Relaxed structures: Pm-3m Sr3BiN(100) on Pnma Ba3GeO(010)

4 cells of Sr3BiN(100) on 2 of Ba3GeO(010), with [010] along [101]; the film is strained by +3.0% and +1.9% in the plane and −0.9% along its normal. The learned potential PET-MAD placed the film on the substrate, for up to three pairs of terminations. DFT then relaxed up to 6 Å on each side of the interface, with the rest of the substrate held and the rest of the film rigid, and the same atoms of each slab alone.

The interface (60 Ba, 20 Bi, 20 Ge, 20 N, 20 O and 60 Sr atoms), relaxed in r2SCAN+rVV10:
200
Lattice="7.5074 7.5859 0 -7.5074 7.5859 0 0 0 67.2" pbc="T T F"
O -3.362 3.684 7.618
O -3.362 11.27 7.618
Ba -2.309 9.255 7.68
Ba 5.199 9.255 7.68
Ba -1.814 5.381 7.787
Ba -1.814 12.967 7.787
Ba 2.91 3.92 9.758
Ba 2.91 11.506 9.758
Ge -0.3 3.423 9.915
Ba -6.844 7.733 9.938
Ba 0.664 7.733 9.938
Ge -0.3 11.009 9.915
Ge -3.646 7.307 10.014
Ge 3.862 7.307 10.014
Ba -1.664 5.399 12.145
Ba -1.664 12.985 12.145
Ba -2.174 9.232 12.17
Ba 5.333 9.232 12.17
O -7.45 7.572 12.5
O 0.057 7.572 12.5
O 3.684 3.782 12.594
O 3.684 11.368 12.594
Ba 1.61 2.164 12.99
Ba -5.364 5.957 12.99
Ba 2.143 5.957 12.99
Ba 1.61 9.75 12.99
Ba -3.212 3.687 15.263
Ge 0.071 4.029 15.263
Ba -0.542 7.48 15.263
Ba 6.965 7.48 15.263
Ge -3.825 7.822 15.263
Ge 3.682 7.822 15.263
Ba -3.212 11.273 15.263
Ge 0.071 11.615 15.263
Ba 1.61 2.164 17.535
Ba -5.364 5.957 17.535
Ba 2.143 5.957 17.535
Ba 1.61 9.75 17.535
O 0 0 17.938
O -3.754 3.793 17.938
O 3.754 3.793 17.938
O 0 7.586 17.938
Ba -1.611 5.422 18.34
Ba -2.143 9.215 18.34
Ba 5.364 9.215 18.34
Ba -1.611 13.008 18.34
Ge -0.071 3.557 20.613
Ba 3.212 3.899 20.613
Ge -3.683 7.35 20.613
Ge 3.825 7.35 20.613
Ba -6.965 7.692 20.613
Ba 0.542 7.692 20.613
Ge -0.071 11.143 20.613
Ba 3.212 11.485 20.613
Ba -1.611 5.422 22.886
Ba -2.143 9.215 22.886
Ba 5.364 9.215 22.886
Ba -1.611 13.008 22.886
O 0 0 23.288
O -3.754 3.793 23.288
O 3.754 3.793 23.288
O 0 7.586 23.288
Ba 1.61 2.164 23.691
Ba -5.364 5.957 23.691
Ba 2.143 5.957 23.691
Ba 1.61 9.75 23.691
Ba -3.212 3.687 25.963
Ge 0.071 4.029 25.963
Ba -0.542 7.48 25.963
Ba 6.965 7.48 25.963
Ge -3.825 7.822 25.963
Ge 3.682 7.822 25.963
Ba -3.212 11.273 25.963
Ge 0.071 11.615 25.963
Ba 1.61 2.164 28.236
Ba -5.364 5.957 28.236
Ba 2.143 5.957 28.236
Ba 1.61 9.75 28.236
O -3.722 3.77 28.613
O -0.032 7.573 28.567
O 7.483 7.576 28.602
O -3.71 11.37 28.56
Ba -1.588 5.4 29.027
Ba -2.156 9.173 29.008
Ba 5.359 9.173 28.987
Ba -1.613 12.966 29.05
Ba 3.299 3.803 31.283
Ge -3.786 7.436 31.336
Ba -7.119 7.588 31.252
Ba 0.51 7.597 31.289
Ba 3.385 11.354 31.252
Ge -0.027 3.622 31.356
Ge 3.841 7.45 31.402
Ge 0.056 11.296 31.35
Ba -1.857 5.739 33.649
Ba -1.765 9.509 33.589
Ba -1.794 1.86 33.671
Sr 5.454 5.645 33.682
N 0.127 7.449 33.942
N -3.811 11.315 33.941
Ba 1.76 13.056 33.926
Sr 2.018 9.188 34.033
Sr -5.475 9.352 34.005
O 3.653 11.149 34.007
O 0.045 15.081 33.989
Sr 1.787 5.474 34.059
Bi 3.799 7.444 36.546
Sr -0.105 7.511 36.515
Sr -3.605 11.262 36.515
Sr 3.851 11.266 36.547
Sr -0.071 15.058 36.546
Bi 0.008 3.633 36.553
Bi -3.768 7.451 36.553
Bi 0.023 11.248 36.562
Sr 1.888 5.557 39.046
Sr -1.853 5.567 39.113
N 0.009 7.456 39.081
Sr 1.895 9.345 39.068
Sr -5.604 9.361 39.059
Sr -1.865 9.358 39.126
Sr 5.649 9.355 39.116
N 3.778 11.246 39.061
N -3.728 11.25 39.087
Sr -1.864 13.146 39.121
Sr 1.888 13.148 39.069
N 0.005 15.041 39.065
Bi 0.016 3.666 41.665
Bi -3.737 7.459 41.665
Sr 0.016 7.459 41.665
Bi 3.77 7.459 41.665
Sr -3.737 11.252 41.665
Bi 0.016 11.252 41.665
Sr 3.77 11.252 41.665
Sr 0.016 15.045 41.665
Sr -1.86 5.562 44.247
Sr 1.893 5.562 44.247
N 0.016 7.459 44.247
Sr -5.614 9.355 44.247
Sr -1.86 9.355 44.247
Sr 1.893 9.355 44.247
Sr 5.647 9.355 44.247
N -3.737 11.252 44.247
N 3.77 11.252 44.247
Sr -1.86 13.148 44.247
Sr 1.893 13.148 44.247
N 0.016 15.045 44.247
Bi 0.016 3.666 46.829
Bi -3.737 7.459 46.829
Sr 0.016 7.459 46.829
Bi 3.77 7.459 46.829
Sr -3.737 11.252 46.829
Bi 0.016 11.252 46.829
Sr 3.77 11.252 46.829
Sr 0.016 15.045 46.829
Sr -1.86 5.562 49.41
Sr 1.893 5.562 49.41
N 0.016 7.459 49.41
Sr -5.614 9.355 49.41
Sr -1.86 9.355 49.41
Sr 1.893 9.355 49.41
Sr 5.647 9.355 49.41
N -3.737 11.252 49.41
N 3.77 11.252 49.41
Sr -1.86 13.148 49.41
Sr 1.893 13.148 49.41
N 0.016 15.045 49.41
Bi 0.016 3.666 51.992
Bi -3.737 7.459 51.992
Sr 0.016 7.459 51.992
Bi 3.77 7.459 51.992
Sr -3.737 11.252 51.992
Bi 0.016 11.252 51.992
Sr 3.77 11.252 51.992
Sr 0.016 15.045 51.992
Sr 1.901 9.37 54.437
Sr -1.852 13.162 54.437
N 3.774 11.259 54.525
N 0.021 15.052 54.525
Sr 1.872 5.552 54.581
N 0.021 7.477 54.644
Sr -1.882 9.345 54.581
Sr 5.667 9.369 54.58
N -3.732 11.27 54.644
Sr 1.914 13.162 54.58
Sr -1.898 5.534 54.688
Sr -5.652 9.327 54.688
Bi 3.757 7.439 56.915
Bi 0.003 11.232 56.915
Sr 0.177 7.636 57.069
Sr 3.493 10.918 57.146
Sr -3.577 11.429 57.069
Sr -0.261 14.711 57.146
Bi 0.014 3.7 57.219
Bi -3.74 7.492 57.219
N 0.009 0.097 59.521
N -3.744 3.889 59.521
Sr -2.085 5.363 59.472
Sr -5.839 9.156 59.472
Sr 5.391 8.96 59.608
Sr 1.637 12.753 59.608

The strained slab of Pm-3m Sr3BiN(100) alone (20 Bi, 20 N and 60 Sr atoms), relaxed in r2SCAN+rVV10:
100
Lattice="7.5074 7.5859 0 -7.5074 7.5859 0 0 0 40.32" pbc="T T F"
Sr 1.634 5.247 7.404
Sr -2.133 9.047 7.4
N 0.122 7.612 7.49
N -3.621 11.391 7.491
Sr 1.73 9.162 7.601
Sr -2.017 12.949 7.603
Bi 3.814 7.473 9.784
Bi 0.064 11.272 9.79
Sr -3.568 3.844 9.941
Sr -0.28 7.132 9.856
Sr -7.32 7.635 9.942
Sr -4.031 10.923 9.861
Bi -0.011 3.63 10.061
Bi -3.766 7.423 10.065
Sr 1.863 9.308 12.292
Sr -1.89 13.1 12.293
Sr 1.91 5.562 12.407
N 0.025 7.453 12.444
Sr 5.633 9.335 12.421
Sr -1.843 9.354 12.409
N -3.729 11.246 12.445
N 3.786 11.259 12.356
Sr 1.88 13.128 12.422
N 0.031 15.053 12.357
Sr -1.848 5.563 12.56
Sr -5.603 9.356 12.561
Bi 0.017 3.657 15.001
Bi -3.736 7.45 15.001
Sr 0.017 7.45 15.001
Bi 3.771 7.45 15.001
Sr -3.736 11.243 15.001
Bi 0.017 11.243 15.001
Sr 3.771 11.243 15.001
Sr 0.017 15.036 15.001
Sr -1.86 5.553 17.582
Sr 1.894 5.553 17.582
N 0.017 7.45 17.582
Sr -5.613 9.347 17.582
Sr -1.86 9.347 17.582
Sr 1.894 9.347 17.582
Sr 5.648 9.347 17.582
N -3.736 11.243 17.582
N 3.771 11.243 17.582
Sr -1.86 13.139 17.582
Sr 1.894 13.139 17.582
N 0.017 15.036 17.582
Bi 0.017 3.657 20.164
Bi -3.736 7.45 20.164
Sr 0.017 7.45 20.164
Bi 3.771 7.45 20.164
Sr -3.736 11.243 20.164
Bi 0.017 11.243 20.164
Sr 3.771 11.243 20.164
Sr 0.017 15.036 20.164
Sr -1.86 5.553 22.746
Sr 1.894 5.553 22.746
N 0.017 7.45 22.746
Sr -5.613 9.347 22.746
Sr -1.86 9.347 22.746
Sr 1.894 9.347 22.746
Sr 5.648 9.347 22.746
N -3.736 11.243 22.746
N 3.771 11.243 22.746
Sr -1.86 13.139 22.746
Sr 1.894 13.139 22.746
N 0.017 15.036 22.746
Bi 0.017 3.657 25.328
Bi -3.736 7.45 25.328
Sr 0.017 7.45 25.328
Bi 3.771 7.45 25.328
Sr -3.736 11.243 25.328
Bi 0.017 11.243 25.328
Sr 3.771 11.243 25.328
Sr 0.017 15.036 25.328
Sr 1.902 9.361 27.773
Sr -1.852 13.154 27.773
Sr 1.873 5.543 27.916
Sr -1.881 9.336 27.916
Sr 5.668 9.36 27.915
N 3.775 11.25 27.86
Sr 1.915 13.153 27.915
N 0.022 15.043 27.86
Sr -1.897 5.525 28.023
N 0.022 7.468 27.979
Sr -5.651 9.318 28.023
N -3.731 11.261 27.979
Bi 3.758 7.43 30.251
Bi 0.004 11.223 30.251
Sr 0.178 7.627 30.405
Sr -3.576 11.42 30.405
Sr 3.494 10.909 30.482
Sr -0.26 14.702 30.482
Bi 0.015 3.691 30.554
Bi -3.739 7.484 30.554
Sr -2.084 5.354 32.808
Sr -5.838 9.148 32.808
N 0.01 0.088 32.856
N -3.744 3.881 32.856
Sr 5.392 8.951 32.944
Sr 1.638 12.744 32.944
